Relaxed crystal structures

Sc3CCl3 (I4132), relaxed in r2SCAN:
{"group": "I4_132", "cell": {"a": 10.008}, "sites": [["Sc", "24g", 0.125, 0.1038, 0.3538], ["C", "8a", 0.125, 0.125, 0.125], ["Cl", "24h", 0.125, 0.3804, 0.8696]]}

Sc3NCl3 (I4132), relaxed in r2SCAN:
{"group": "I4_132", "cell": {"a": 9.895}, "sites": [["Sc", "24g", 0.125, 0.1014, 0.3514], ["N", "8a", 0.125, 0.125, 0.125], ["Cl", "24h", 0.125, 0.3809, 0.8691]]}

Sc3SiCl3 (I4132), relaxed in r2SCAN:
{"group": "I4_132", "cell": {"a": 10.6}, "sites": [["Sc", "24g", 0.125, 0.1168, 0.3668], ["Si", "8a", 0.125, 0.125, 0.125], ["Cl", "24h", 0.125, 0.3784, 0.8716]]}

Sc3SeS3 (Cm), relaxed in r2SCAN:
{"group": "Cm", "cell": {"a": 12.266, "b": 3.703, "c": 6.485, "beta": 100.3}, "sites": [["Sc", "2a", 0.75, 0, 0.25], ["Sc", "2a", 0.5097, 0, 0.5178], ["Sc", "2a", 0.2604, 0, 0.7592], ["Se", "2a", 0.3854, 0, 0.135], ["S", "2a", 0.1327, 0, 0.3913], ["S", "2a", 0.8801, 0, 0.6223], ["S", "2a", 0.6383, 0, 0.8745]]}

Sc3SeS3 (Cc), relaxed in r2SCAN:
{"group": "Cc", "cell": {"a": 7.45, "b": 14.86, "c": 6.424, "beta": 125.55}, "sites": [["Sc", "4a", 0.0084, 0.4336, 0.2511], ["Sc", "4a", -0.0032, 0.6892, 0.2549], ["Sc", "4a", 0, 0.9386, 0.25], ["Se", "4a", 0.2475, 0.1886, 0.741], ["S", "4a", 0.2568, 0.6837, 0.7451], ["S", "4a", 0.2466, 0.4391, 0.7504], ["S", "4a", 0.2587, 0.9409, 0.7506]]}
